Relaxed structures: Fm-3m Ag(111) on R-3c NdAlO3(11-20)

11 cells of Ag(111) on 2 of NdAlO3(11-20), with [2-31] along [2-201]; the film is strained by +2.5% and −2.9% in the plane and +0.3% along its normal. The learned potential PET-MAD placed the film on the substrate, for up to three pairs of terminations. DFT then relaxed up to 6 Å on each side of the interface, with the rest of the substrate held and the rest of the film rigid, and the same atoms of each slab alone.

The interface (Ag55Al28Nd28O84), relaxed in r2SCAN+rVV10:
195
Lattice="-0.0807 7.4897 0 -10.5525 0 0 0 0 43.2" pbc="T T F"
O -6.935 0.033 6.711
O -1.659 0.033 6.711
O -8.94 3.714 6.708
O -3.663 3.714 6.708
O -10.611 5.619 7.576
Nd -7.976 5.621 7.631
O -5.334 5.619 7.576
Nd -2.7 5.621 7.631
Nd -7.936 1.874 7.7
Nd -2.66 1.874 7.7
O -5.298 1.87 7.777
O -0.021 1.87 7.777
Al -10.387 3.769 7.819
Al -5.111 3.769 7.819
Al -5.565 7.466 7.819
Al -0.289 7.466 7.819
O -6.729 3.815 8.852
O -1.453 3.815 8.852
O -9.225 7.42 8.86
O -3.949 7.42 8.86
O -9.405 3.821 9.328
O -4.129 3.821 9.328
O -6.548 7.41 9.327
O -1.272 7.41 9.327
O -7.933 1.873 10.282
O -2.656 1.873 10.282
Al -7.923 0.01 10.441
Al -2.647 0.01 10.441
Nd -5.297 1.873 10.418
Nd -0.02 1.873 10.418
Al -7.947 3.734 10.44
Al -2.671 3.734 10.44
Nd -5.337 5.619 10.454
Nd -0.06 5.619 10.454
O -7.976 5.616 10.586
O -2.7 5.616 10.586
O -9.352 0.128 11.661
O -4.076 0.128 11.661
O -6.517 3.617 11.659
O -1.241 3.617 11.659
O -6.72 0.13 11.936
O -1.444 0.13 11.936
O -9.15 3.613 11.936
O -3.873 3.613 11.936
O -5.337 5.617 12.884
O -0.06 5.617 12.884
Al -5.276 0 13.134
Al 0 0 13.134
Nd -7.934 1.872 13.134
Nd -2.658 1.872 13.134
Al -5.317 3.745 13.134
Al -0.04 3.745 13.134
Nd -7.975 5.617 13.134
Nd -2.699 5.617 13.134
O -5.296 1.872 13.385
O -0.02 1.872 13.385
O -6.762 3.921 14.338
O -1.486 3.921 14.338
O -9.188 7.313 14.338
O -3.912 7.313 14.338
O -9.4 3.921 14.589
O -4.124 3.921 14.589
O -6.55 7.313 14.589
O -1.273 7.313 14.589
O -7.934 1.872 15.542
O -2.658 1.872 15.542
Al -7.914 0 15.793
Al -2.638 0 15.793
Nd -5.296 1.872 15.793
Nd -0.02 1.872 15.793
Al -7.955 3.745 15.793
Al -2.678 3.745 15.793
Nd -5.337 5.617 15.793
Nd -0.06 5.617 15.793
O -7.975 5.617 16.043
O -2.699 5.617 16.043
O -9.36 0.177 16.996
O -4.083 0.177 16.996
O -6.509 3.568 16.996
O -1.233 3.568 16.996
O -6.722 0.177 17.247
O -1.445 0.177 17.247
O -9.147 3.568 17.247
O -3.871 3.568 17.247
O -5.337 5.617 18.2
O -0.06 5.617 18.2
Al -5.276 0 18.451
Al 0 0 18.451
Nd -7.934 1.872 18.451
Nd -2.658 1.872 18.451
Al -5.317 3.745 18.451
Al -0.04 3.745 18.451
Nd -7.975 5.617 18.451
Nd -2.699 5.617 18.451
O -5.296 1.872 18.701
O -0.02 1.872 18.701
O -6.812 3.894 19.6
O -1.537 3.895 19.599
O -9.138 7.34 19.601
O -3.861 7.339 19.6
O -9.437 3.887 19.959
O -4.162 3.887 19.963
O -6.513 7.348 19.96
O -1.235 7.348 19.963
O -7.934 1.872 20.948
O -2.658 1.873 20.939
Nd -5.292 1.872 21.097
Nd -0.024 1.873 21.097
Al -7.95 3.758 21.117
Al -2.674 3.755 21.12
Nd -10.61 5.619 21.134
Nd -5.339 5.616 21.134
Al -7.999 7.478 21.117
Al -2.722 7.48 21.12
O -7.974 5.618 21.324
O -2.698 5.618 21.327
O -9.429 0.099 22.174
O -4.153 0.091 22.171
O -6.437 3.646 22.172
O -1.162 3.653 22.169
O -6.769 0.083 22.727
O -1.495 0.098 22.741
O -3.821 3.648 22.74
O -9.099 3.663 22.724
O -10.602 5.622 23.636
O -5.345 5.613 23.639
Al -10.403 0.033 23.704
Al -5.13 0.02 23.692
Al -5.465 3.713 23.703
Al -0.186 3.725 23.688
Nd -7.976 5.619 23.807
Nd -2.699 5.617 23.799
O -10.563 1.882 23.887
Nd -7.936 1.873 23.861
O -5.3 1.864 23.889
Nd -2.659 1.873 23.919
O -6.932 3.78 24.766
O -1.631 3.803 24.772
O -3.765 7.434 24.777
O -9.022 7.455 24.775
Ag -5.435 1.197 26.948
Ag -8.262 0.461 26.972
Ag -10.218 2.514 26.954
Ag -7.379 3.235 26.982
Ag -4.448 3.891 26.968
Ag -1.604 4.58 26.973
Ag -9.328 5.233 27.044
Ag -6.404 5.951 27.005
Ag -3.573 6.625 26.977
Ag -0.725 7.309 26.952
Ag -2.546 1.847 27.132
Ag -6.677 0.14 29.311
Ag -8.606 2.178 29.306
Ag -5.744 2.866 29.332
Ag -4.803 5.583 29.336
Ag -1.953 6.259 29.308
Ag -3.832 0.811 29.385
Ag -0.904 1.491 29.358
Ag -2.868 3.545 29.366
Ag -10.572 4.21 29.354
Ag -7.678 4.908 29.356
Ag -9.627 6.942 29.354
Ag -2.199 0.484 31.698
Ag -9.881 1.165 31.698
Ag -7.011 1.846 31.698
Ag -4.14 2.527 31.698
Ag -1.269 3.208 31.698
Ag -8.951 3.889 31.698
Ag -6.081 4.57 31.698
Ag -3.21 5.25 31.698
Ag -0.339 5.931 31.698
Ag -8.021 6.612 31.698
Ag -5.151 7.293 31.698
Ag -0.584 0.093 34.044
Ag -8.265 0.774 34.044
Ag -5.395 1.455 34.044
Ag -2.524 2.136 34.044
Ag -10.206 2.817 34.044
Ag -7.335 3.498 34.044
Ag -4.465 4.179 34.044
Ag -1.594 4.86 34.044
Ag -9.276 5.54 34.044
Ag -6.405 6.221 34.044
Ag -3.535 6.902 34.044
Ag -6.648 0.375 36.411
Ag -3.778 1.056 36.411
Ag -0.907 1.736 36.411
Ag -8.589 2.417 36.411
Ag -5.718 3.098 36.411
Ag -2.848 3.779 36.411
Ag -10.53 4.46 36.411
Ag -7.659 5.141 36.411
Ag -4.788 5.822 36.411
Ag -1.918 6.503 36.411
Ag -9.6 7.184 36.411

The strained slab of Fm-3m Ag(111) alone (Ag55), relaxed in r2SCAN+rVV10:
55
Lattice="-0.0807 7.4897 0 -10.5525 0 0 0 0 23.04" pbc="T T F"
Ag -8.287 0.528 6.807
Ag -5.417 1.208 6.807
Ag -2.545 1.887 6.808
Ag -10.228 2.569 6.807
Ag -7.357 3.251 6.808
Ag -4.486 3.931 6.808
Ag -1.615 4.612 6.808
Ag -9.298 5.292 6.806
Ag -6.429 5.974 6.808
Ag -3.557 6.654 6.807
Ag -0.686 7.334 6.809
Ag -6.668 0.129 9.174
Ag -3.796 0.809 9.173
Ag -0.925 1.49 9.173
Ag -8.607 2.172 9.173
Ag -5.737 2.852 9.175
Ag -2.867 3.533 9.174
Ag -10.549 4.213 9.174
Ag -7.677 4.895 9.174
Ag -4.807 5.576 9.173
Ag -1.936 6.256 9.174
Ag -9.618 6.937 9.174
Ag -2.179 0.42 11.521
Ag -9.861 1.1 11.521
Ag -6.99 1.781 11.521
Ag -4.12 2.462 11.521
Ag -1.249 3.143 11.521
Ag -8.931 3.824 11.521
Ag -6.061 4.505 11.521
Ag -3.19 5.186 11.521
Ag -0.319 5.867 11.521
Ag -8.001 6.548 11.521
Ag -5.131 7.228 11.521
Ag -0.564 0.029 13.867
Ag -8.245 0.71 13.867
Ag -5.375 1.39 13.867
Ag -2.504 2.071 13.867
Ag -10.186 2.752 13.867
Ag -7.315 3.433 13.867
Ag -4.445 4.114 13.867
Ag -1.574 4.795 13.867
Ag -9.256 5.476 13.867
Ag -6.385 6.157 13.867
Ag -3.515 6.838 13.867
Ag -6.628 0.31 16.234
Ag -3.758 0.991 16.234
Ag -0.887 1.672 16.234
Ag -8.569 2.353 16.234
Ag -5.698 3.033 16.234
Ag -2.828 3.714 16.234
Ag -10.509 4.395 16.234
Ag -7.639 5.076 16.234
Ag -4.768 5.757 16.234
Ag -1.898 6.438 16.234
Ag -9.58 7.119 16.234
